Relaxed surfaces of GaLa7N4 (P4/mmm)

Miller indices refer to the conventional cell with roughly a = 5.2 Å, c = 10.3 Å. A slab's termination, or an adsorbate's site, needn't be the most stable one. Unless it was free, the lattice is the bulk crystal's, which may come from another functional.

A (001) slab with La4 beyond the crystal's formula (Ga2La18N8), relaxed in r2SCAN:
28
Lattice="7.3582 0 0 0 7.3582 0 0 0 25.9455" pbc="T T F"
La 0.465 0 7.336
La 3.214 3.679 7.336
N 1.84 1.84 7.879
N 1.84 5.519 7.879
La 3.778 0 8.066
La 7.259 3.679 8.066
N 3.712 0 10.399
N 7.325 3.679 10.399
La 1.84 1.84 10.477
La 1.84 5.519 10.477
La 5.519 1.84 10.591
La 5.519 5.519 10.591
Ga 0 0 12.973
La 3.679 0 12.973
La 0 3.679 12.973
Ga 3.679 3.679 12.973
La 1.84 1.84 15.355
La 1.84 5.519 15.355
N 3.646 0 15.546
La 5.519 1.84 15.468
N 0.033 3.679 15.546
La 5.519 5.519 15.468
La 3.58 0 17.879
La 0.099 3.679 17.879
N 5.519 1.84 18.067
N 5.519 5.519 18.067
La 6.893 0 18.609
La 4.144 3.679 18.609

A (001) slab with La12N6 beyond the crystal's formula (Ga2La26N14), relaxed in r2SCAN:
42
Lattice="7.3582 0 0 0 7.3582 0 0 0 31.28" pbc="T T F"
N 3.679 0 8.067
La 1.934 1.745 8.064
La 5.424 1.745 8.064
La 1.934 5.614 8.064
La 5.424 5.614 8.064
N 1.844 1.835 10.429
N 5.514 1.835 10.429
N 1.844 5.523 10.429
N 5.514 5.523 10.429
La 0 0 10.476
La 0 3.679 10.516
La 3.679 3.679 10.476
La 3.679 0 10.66
La 1.828 1.851 13.11
La 5.53 1.851 13.11
N 0 3.679 13.085
La 1.828 5.507 13.11
La 5.53 5.507 13.11
N 3.679 0 13.198
Ga 0 0 15.64
La 3.679 0 15.64
La 0 3.679 15.64
Ga 3.679 3.679 15.64
N 3.679 0 18.082
La 1.828 1.851 18.17
La 5.53 1.851 18.17
N 0 3.679 18.195
La 1.828 5.507 18.17
La 5.53 5.507 18.17
La 3.679 0 20.62
La 0 0 20.804
La 0 3.679 20.764
La 3.679 3.679 20.804
N 1.844 1.835 20.851
N 5.514 1.835 20.851
N 1.844 5.523 20.851
N 5.514 5.523 20.851
N 3.679 0 23.213
La 1.934 1.745 23.216
La 5.424 1.745 23.216
La 1.934 5.614 23.216
La 5.424 5.614 23.216

A (001) slab with La4N2 beyond the crystal's formula (Ga2La18N10), relaxed in r2SCAN:
30
Lattice="7.3582 0 0 0 7.3582 0 0 0 25.9455" pbc="T T F"
La 0.554 7.21 7.177
La 3.331 3.589 7.412
N 1.825 1.72 7.922
N 1.933 5.651 7.886
La 3.938 0.125 8.015
La 7.139 3.429 7.995
N 5.103 2.295 8.208
La 1.966 5.393 10.317
N 3.722 0.034 10.406
N 7.302 3.658 10.377
La 1.673 1.685 10.494
La 5.265 2.1 10.643
La 5.673 5.733 10.657
Ga 0.084 7.255 12.946
La 0.13 3.809 12.973
Ga 3.576 3.763 13
La 3.499 7.179 12.973
La 5.779 1.586 15.302
La 2.054 1.994 15.289
N 3.713 0.043 15.539
La 5.364 5.352 15.452
N 7.337 3.623 15.569
La 1.714 5.645 15.628
N 5.974 1.424 17.738
La 3.804 0.259 17.931
La 7.108 3.46 17.951
N 5.399 5.504 18.023
N 1.972 5.612 18.06
La 7.268 7.01 18.534
La 3.531 4.233 18.769

A (001) slab with La2N2 beyond the crystal's formula (GaLa9N6), relaxed in r2SCAN:
16
Lattice="5.203 0 0 0 5.203 0 0 0 25.9455" pbc="T T F"
La 0 0 7.604
La 2.602 2.602 7.861
N 2.602 0 8.039
N 0 2.602 8.039
La 2.602 0 10.446
La 0 2.602 10.446
N 2.602 2.602 10.392
Ga 0 0 12.973
La 2.602 2.602 12.973
La 2.602 0 15.5
La 0 2.602 15.5
N 2.602 2.602 15.554
N 2.602 0 17.907
N 0 2.602 17.907
La 2.602 2.602 18.085
La 0 0 18.342
